Relaxed surfaces of Be2SnSiP4 (I-4)

Miller indices refer to the conventional cell with roughly a = 5.3 Å, c = 10.6 Å. A slab's termination, or an adsorbate's site, needn't be the most stable one. Unless it was free, the lattice is the bulk crystal's, which may come from another functional.

A (100) slab (8 Be, 16 P, 4 Si and 4 Sn atoms), relaxed in r2SCAN+rVV10:
32
Lattice="5.2519 0 0 0 10.512 0 0 0 24.5527" pbc="T T F"
P 3.462 0.646 7.397
P 1.935 9.667 7.483
Sn 4.811 5.774 8.009
Be 5.24 10.401 8.351
Be 2.763 2.265 8.61
Si 2.814 7.889 8.559
P 1.073 1.399 9.514
P 3.77 3.91 9.586
P 1.327 6.642 9.729
P 4.321 9.048 9.742
Sn 2.661 -0.001 10.95
Si 5.154 2.703 10.939
Be 2.564 5.258 10.861
Be 0.12 7.847 11.112
P 1.418 3.892 12.096
P 3.834 6.668 12.094
P 4.044 1.412 12.458
P 1.208 9.148 12.457
Be 2.506 2.591 13.441
Sn 5.216 5.256 13.603
Si 2.724 7.959 13.614
Be 0.062 0.002 13.691
P 1.298 1.386 14.823
P 3.557 3.792 14.811
P 1.553 6.655 15.039
P 4.108 9.166 14.967
Be 5.115 7.521 15.942
Si 5.064 2.633 15.994
Be 2.638 5.145 16.202
Sn 3.067 0.518 16.544
P 0.691 4.411 17.07
P 4.416 5.902 17.155

A (110) slab (10 Be, 20 P, 5 Si and 5 Sn atoms), relaxed in r2SCAN+rVV10 with the first 16 atoms held:
40
Lattice="6.4356 0 0 -2.1497 6.0659 0 0 0 31.2245" pbc="T T F"
P -1.029 5.231 12.547
Si 3.218 0 12.745
Be -1.075 3.033 12.745
P 3.304 2.256 12.944
Sn 0 0 14.602
P 0.045 2.484 14.567
Be 2.143 3.033 14.602
P 1.959 5.193 14.637
P 3.263 2.199 16.261
Be 3.218 0 16.459
Si -1.075 3.033 16.459
P -0.989 5.288 16.657
Be 0 0 18.316
Sn 2.143 3.033 18.316
P 2.188 5.517 18.281
P -0.184 2.16 18.351
P 1.785 5.256 7.004
P -0.046 2.517 7.114
Sn 6.086 0.092 7.52
Be 1.897 3.259 7.59
P 3.255 2.193 8.814
Si 5.357 3.029 9.028
Be 1.11 6.061 8.978
P -0.942 5.283 9.219
P 2.185 5.512 10.848
Be 0 0.01 10.899
P -0.202 2.164 10.945
Sn 2.129 3.022 10.889
P -1.047 5.242 19.999
Be 5.354 3.038 20.147
Si 3.212 0.004 20.155
P 3.293 2.262 20.394
P 0.087 2.492 21.981
P 1.964 5.179 22.036
Sn 6.424 0.018 22.087
Be 2.191 3.024 22.129
Be 2.967 0.179 23.482
Si 5.045 3.214 23.479
P 3.178 2.268 24.003
P -1.038 5.295 24.191

A (102) slab (18 Be, 36 P, 9 Si and 9 Sn atoms), relaxed in r2SCAN+rVV10 with the first 24 atoms held:
72
Lattice="5.2519 0 0 0 14.8604 0 0 0 29.4556" pbc="T T F"
P 1.478 11.176 12.713
P 1.197 7.613 12.795
Si 2.626 1.865 12.853
P 1.148 3.582 12.876
Sn 2.626 5.58 12.853
Be 2.626 9.295 12.853
Be 2.626 13.01 12.853
P 1.428 14.81 13.028
P 4.104 1.89 14.57
Be 0 0.009 14.71
Be 0 3.724 14.71
Si 0 7.439 14.71
P 3.774 9.156 14.734
Sn 0 11.154 14.71
P 3.823 13.187 14.652
P 4.054 5.523 14.885
P 1.478 7.464 16.428
P 1.197 3.9 16.51
Sn 2.626 1.868 16.568
Be 2.626 5.583 16.568
Be 2.626 9.298 16.568
Si 2.626 13.013 16.568
P 1.148 14.731 16.591
P 1.428 11.098 16.743
P 4.117 9.299 6.967
P 3.731 1.619 7.123
P 3.648 5.759 7.134
P 3.816 12.921 7.212
Sn 4.915 3.702 7.647
Be 4.928 11.138 7.637
Be 4.918 7.474 7.656
Si 4.892 14.683 7.737
P 1.478 0.007 8.982
Sn 2.696 9.317 8.961
Be 2.614 1.853 9.091
Si 2.616 5.602 9.136
P 1.209 11.334 9.084
Be 2.618 12.995 9.113
P 1.176 7.324 9.168
P 1.452 3.65 9.329
P 3.809 2.02 10.919
P 4.103 5.6 10.859
Be 5.227 3.71 11.016
Be 5.244 7.464 11
Si 0.002 11.119 10.996
P 3.769 12.851 11.01
Sn 5.242 14.843 11.016
P 4.005 9.235 11.134
P 4.084 13.04 18.31
Be 5.231 0.01 18.4
Si 5.251 3.752 18.414
Sn 0.014 7.45 18.445
P 3.8 9.462 18.384
Be 5.232 11.15 18.402
P 3.76 5.456 18.46
P 4.055 1.828 18.598
P 1.263 0.203 20.193
P 1.472 3.769 20.168
Be 2.619 1.914 20.269
P 1.137 10.977 20.271
Sn 2.611 12.957 20.343
Be 2.676 5.593 20.369
Si 2.66 9.286 20.381
P 1.428 7.379 20.515
Si 4.904 0.02 21.685
Sn 4.872 3.849 21.838
Be 4.911 7.534 21.753
Be 4.941 11.104 21.765
P 3.874 9.349 22.198
P 3.648 1.706 22.3
P 3.693 5.862 22.351
P 4.069 12.99 22.414
